Relaxed surfaces of Zn8N3H8O2F11 (P1)

Miller indices refer to the conventional cell with roughly a = 4.1 Å, b = 12.1 Å, c = 7.5 Å, alpha = 90.0°, beta = 90.0°, gamma = 90.0°. A slab's termination, or an adsorbate's site, needn't be the most stable one. Unless it was free, the lattice is the bulk crystal's, which may come from another functional.

A (10-1) slab (33 F, 24 H, 9 N, 6 O and 24 Zn atoms), relaxed in r2SCAN with the first 32 atoms held:
96
Lattice="8.2811 0 0 0.1653 12.0087 0 0 0 23.9649" pbc="T T F"
H 5.189 7.592 10.544
F 2.217 1.153 10.693
F 2.285 7.294 10.686
F 6.423 10.851 10.742
F 6.254 4.831 10.757
O 5.111 7.844 11.49
F 4.806 1.969 11.582
Zn 0.676 2.057 11.578
F 0.642 4.025 11.605
Zn 0.695 8.028 11.615
Zn 4.926 9.778 11.607
F 0.741 9.961 11.607
Zn 4.688 3.9 11.651
H 6.633 1.383 11.983
H 2.423 4.745 12.025
H 6.668 7.342 12.041
H 2.625 10.58 11.994
Zn 3.48 0.763 12.34
Zn 3.632 6.896 12.305
N 7.51 1.083 12.404
N 3.317 4.987 12.445
Zn 7.539 5.115 12.402
O 7.534 7.029 12.409
N 3.514 10.851 12.411
Zn 7.698 11.162 12.388
F 2.111 2.022 13.128
F 6.125 3.982 13.202
F 2.052 7.902 13.193
F 6.343 9.921 13.159
H 7.428 1.381 13.374
H 3.21 4.719 13.421
H 3.412 10.579 13.387
H 2.913 7.742 6.937
F 0.024 1.322 7.167
F 8.381 7.342 7.208
F 4.195 10.773 7.227
F 4.045 4.896 7.316
F 2.68 2.063 7.92
O 2.922 7.936 7.882
F 6.773 3.969 7.973
F 6.846 9.93 7.975
H 4.528 1.363 8.176
Zn 6.896 2.044 8.198
Zn 2.661 3.943 8.242
H 0.336 4.766 8.212
Zn 6.953 8.052 8.216
Zn 2.832 9.856 8.208
H 0.491 10.678 8.21
H 4.59 7.363 8.416
Zn 1.361 0.842 8.608
N 5.329 1.084 8.74
Zn 5.44 5.105 8.742
Zn 1.478 6.897 8.685
N 1.321 10.929 8.745
Zn 5.542 11.16 8.696
N 1.151 4.986 8.781
O 5.442 7.043 8.788
F 0.041 2.064 9.634
H 5.094 1.394 9.682
F 4.072 3.95 9.699
H 0.893 4.687 9.72
F 8.266 7.948 9.718
F 4.244 9.917 9.655
H 1.088 10.674 9.704
F 4.288 1.098 14.207
F 8.327 4.785 14.239
F 4.356 7.197 14.197
H 7.352 7.56 14.153
F 0.219 10.874 14.266
O 7.21 7.812 15.094
Zn 2.786 2.091 15.154
Zn 2.867 8.084 15.237
Zn 7.054 9.738 15.203
F 6.931 1.886 15.298
Zn 6.829 3.827 15.262
F 2.784 4.051 15.289
F 2.882 10.033 15.29
Zn 5.653 6.855 15.708
Zn 5.446 0.717 15.785
Zn 1.27 5.15 15.779
H 0.619 7.397 15.805
Zn 1.407 11.187 15.828
H 4.619 4.636 16.015
O 1.491 6.99 15.988
H 0.56 1.489 16.067
H 4.849 10.442 16.095
N 1.475 1.051 16.173
N 5.564 4.979 16.178
N 5.774 10.864 16.184
F 4.29 2.02 16.577
F 0.096 3.94 16.649
F 4.387 8.041 16.577
F 0.263 9.927 16.665
H 1.734 1.214 17.142
H 5.729 4.842 17.171
H 6.032 10.728 17.158

A (100) slab (33 F, 24 H, 9 N, 6 O and 24 Zn atoms), relaxed in r2SCAN with the first 35 atoms held:
96
Lattice="7.1892 0 0 0.1623 12.0088 0 0 0 25.8561" pbc="T T F"
H 2.206 1.419 10.652
H 5.724 4.781 11.087
H 5.924 10.616 11.12
H 1.676 7.624 11.158
Zn 6.478 0.803 11.913
F 0.819 2.008 11.906
F 4.901 2.065 11.908
Zn 0.685 3.939 11.895
F 2.49 4.866 11.89
N 6.292 5.028 11.894
Zn 6.638 6.937 11.917
O 1.138 7.883 11.937
F 4.826 7.945 11.894
Zn 0.922 9.816 11.934
F 2.654 10.887 11.921
N 6.489 10.892 11.922
H 5.713 4.766 12.689
H 5.914 10.626 12.721
H 2.203 1.428 13.166
H 2.215 7.387 13.193
O 2.782 7.078 13.946
N 2.755 1.133 13.97
F 6.199 1.197 13.97
Zn 4.423 2.104 13.966
F 1.161 4.033 13.953
F 4.382 4.071 13.959
Zn 2.788 5.164 13.955
F 6.271 7.338 13.956
Zn 4.431 8.075 13.966
F 1.381 9.973 13.984
F 4.477 10.008 13.97
Zn 2.942 11.211 13.98
H 2.202 1.436 14.769
H 5.72 4.798 15.204
H 5.92 10.633 15.237
H 6.096 4.936 6.446
H 6.36 10.923 6.44
H 1.564 7.67 6.975
N 6.312 5.067 7.429
N 6.555 11.026 7.431
F 0.717 2.11 7.544
O 0.922 8.019 7.6
F 2.305 4.99 7.849
F 2.622 10.82 7.817
Zn 6.44 0.884 7.914
F 5.012 2.151 7.874
Zn 0.656 3.992 7.933
H 5.502 4.685 7.918
Zn 6.523 6.943 7.887
F 4.95 8.06 7.871
Zn 0.93 9.947 7.912
H 5.743 10.607 7.889
H 2.231 1.433 9.029
H 2.284 7.395 9.06
N 2.764 1.138 9.845
Zn 4.427 2.142 9.845
F 4.405 4.117 9.768
Zn 2.788 5.167 9.837
O 2.813 7.104 9.822
F 4.531 10.055 9.818
Zn 2.967 11.21 9.837
F 6.244 1.148 9.873
F 1.126 3.973 9.862
F 6.311 7.219 9.856
Zn 4.476 8.121 9.867
F 1.313 9.989 9.863
H 1.663 7.627 15.371
F 2.538 4.883 15.943
F 4.798 8.008 15.949
F 4.803 2.055 15.991
N 6.284 5.016 16.027
F 2.665 10.961 16.025
Zn 6.497 0.823 16.107
F 0.857 1.989 16.065
Zn 0.69 3.923 16.095
Zn 6.633 6.927 16.142
O 1.111 7.894 16.132
Zn 0.892 9.817 16.138
N 6.467 10.91 16.053
H 5.709 4.752 16.826
H 5.897 10.649 16.857
H 2.143 7.42 17.714
Zn 4.391 2.075 17.945
Zn 2.827 5.171 17.917
Zn 4.402 8.126 17.914
F 1.341 3.993 18.024
Zn 2.87 11.245 17.99
F 6.132 1.326 18.051
F 6.13 7.376 18.063
F 1.422 10.038 18.098
H 2.003 1.581 18.189
F 4.312 3.995 18.246
O 2.886 7.023 18.212
F 4.346 10.003 18.263
N 2.826 1.085 18.533
H 2.756 1.147 19.544
